Relaxed structures from a DFT study of Au (Fm-3m); in shear on (001) along [100]

They can include metastable forms, forms that only their symmetry keeps from distorting, and reference structures, such as a clean host or a free molecule. Many lattices were held, and may come from another functional.

The crystal (Au), relaxed in r2SCAN with its shear strain held at 1.4% and its other strains free:
{"group": "Immm", "cell": {"a": 2.897, "b": 2.938, "c": 4.125}, "sites": [["Au", "2a", 0, 0, 0]]}

The crystal (Au), relaxed in r2SCAN with its shear strain held at 3.5% and its other strains free:
{"group": "C2/m", "cell": {"a": 4.135, "b": 4.099, "c": 2.877, "beta": 133.91}, "sites": [["Au", "2a", 0, 0, 0]]}

The crystal (Au), relaxed in r2SCAN with its shear strain held at 7% and its other strains free:
{"group": "C2/m", "cell": {"a": 4.194, "b": 3.994, "c": 2.869, "beta": 132.89}, "sites": [["Au", "2a", 0, 0, 0]]}

The crystal (Au), relaxed in r2SCAN with its shear strain held at 10.5% and its other strains free:
{"group": "C2/m", "cell": {"a": 4.278, "b": 3.865, "c": 2.873, "beta": 132.0}, "sites": [["Au", "2a", 0, 0, 0]]}

The crystal (Au), relaxed in r2SCAN with its shear strain held at 5.25% and its other strains free:
{"group": "C2/m", "cell": {"a": 4.16, "b": 4.053, "c": 2.87, "beta": 133.38}, "sites": [["Au", "2a", 0, 0, 0]]}

The crystal (Au), relaxed in r2SCAN with its shear strain held at 4.37% and its other strains free:
{"group": "C2/m", "cell": {"a": 4.146, "b": 4.078, "c": 2.873, "beta": 133.64}, "sites": [["Au", "2a", 0, 0, 0]]}

The crystal (Au), relaxed in r2SCAN with its shear strain held at 5.95% and its other strains free:
{"group": "C2/m", "cell": {"a": 4.174, "b": 4.032, "c": 2.869, "beta": 133.21}, "sites": [["Au", "2a", 0, 0, 0]]}

The crystal (Au), relaxed in r2SCAN with its shear strain held at 6.48% and its other strains free:
{"group": "C2/m", "cell": {"a": 4.182, "b": 4.013, "c": 2.869, "beta": 133.03}, "sites": [["Au", "2a", 0, 0, 0]]}

The crystal (Au), relaxed in PBEsol with its shear strain held at 1.4% and its other strains free:
{"group": "C2/m", "cell": {"a": 4.085, "b": 4.08, "c": 2.869, "beta": 134.59}, "sites": [["Au", "2a", 0, 0, 0]]}

The crystal (Au), relaxed in PBEsol with its shear strain held at 3.5% and its other strains free:
{"group": "C2/m", "cell": {"a": 4.095, "b": 4.053, "c": 2.85, "beta": 133.9}, "sites": [["Au", "2a", 0, 0, 0]]}

The crystal (Au), relaxed in PBEsol with its shear strain held at 10.5% and its other strains free:
{"group": "C2/m", "cell": {"a": 4.24, "b": 3.814, "c": 2.848, "beta": 131.99}, "sites": [["Au", "2a", 0, 0, 0]]}

The crystal (Au), relaxed in PBEsol with its shear strain held at 5.25% and its other strains free:
{"group": "C2/m", "cell": {"a": 4.119, "b": 4.008, "c": 2.843, "beta": 133.38}, "sites": [["Au", "2a", 0, 0, 0]]}

The crystal (Au), relaxed in PBEsol with its shear strain held at 8.75% and its other strains free:
{"group": "C2/m", "cell": {"a": 4.196, "b": 3.882, "c": 2.845, "beta": 132.43}, "sites": [["Au", "2a", 0, 0, 0]]}

The crystal (Au), relaxed in PBEsol with its shear strain held at 7.88% and its other strains free:
{"group": "C2/m", "cell": {"a": 4.174, "b": 3.917, "c": 2.842, "beta": 132.66}, "sites": [["Au", "2a", 0, 0, 0]]}

The crystal (Au), relaxed in PBEsol with its shear strain held at 7% and its other strains free:
{"group": "C2/m", "cell": {"a": 4.156, "b": 3.948, "c": 2.842, "beta": 132.91}, "sites": [["Au", "2a", 0, 0, 0]]}

The crystal (Au), relaxed in PBEsol with its shear strain held at 6.12% and its other strains free:
{"group": "C2/m", "cell": {"a": 4.134, "b": 3.983, "c": 2.841, "beta": 133.13}, "sites": [["Au", "2a", 0, 0, 0]]}

The crystal (Au), relaxed in RPBE with its shear strain held at 1.4% and its other strains free:
{"group": "Immm", "cell": {"a": 2.949, "b": 2.991, "c": 4.2}, "sites": [["Au", "2a", 0, 0, 0]]}

The crystal (Au), relaxed in RPBE with its shear strain held at 3.5% and its other strains free:
{"group": "C2/m", "cell": {"a": 4.211, "b": 4.172, "c": 2.93, "beta": 133.92}, "sites": [["Au", "2a", 0, 0, 0]]}

The crystal (Au), relaxed in RPBE with its shear strain held at 7% and its other strains free:
{"group": "C2/m", "cell": {"a": 4.266, "b": 4.076, "c": 2.918, "beta": 132.89}, "sites": [["Au", "2a", 0, 0, 0]]}

The crystal (Au), relaxed in RPBE with its shear strain held at 10.5% and its other strains free:
{"group": "C2/m", "cell": {"a": 4.346, "b": 3.952, "c": 2.919, "beta": 131.98}, "sites": [["Au", "2a", 0, 0, 0]]}

The crystal (Au), relaxed in RPBE with its shear strain held at 5.25% and its other strains free:
{"group": "C2/m", "cell": {"a": 4.232, "b": 4.132, "c": 2.92, "beta": 133.39}, "sites": [["Au", "2a", 0, 0, 0]]}

The crystal (Au), relaxed in RPBE with its shear strain held at 6.12% and its other strains free:
{"group": "C2/m", "cell": {"a": 4.249, "b": 4.104, "c": 2.919, "beta": 133.15}, "sites": [["Au", "2a", 0, 0, 0]]}
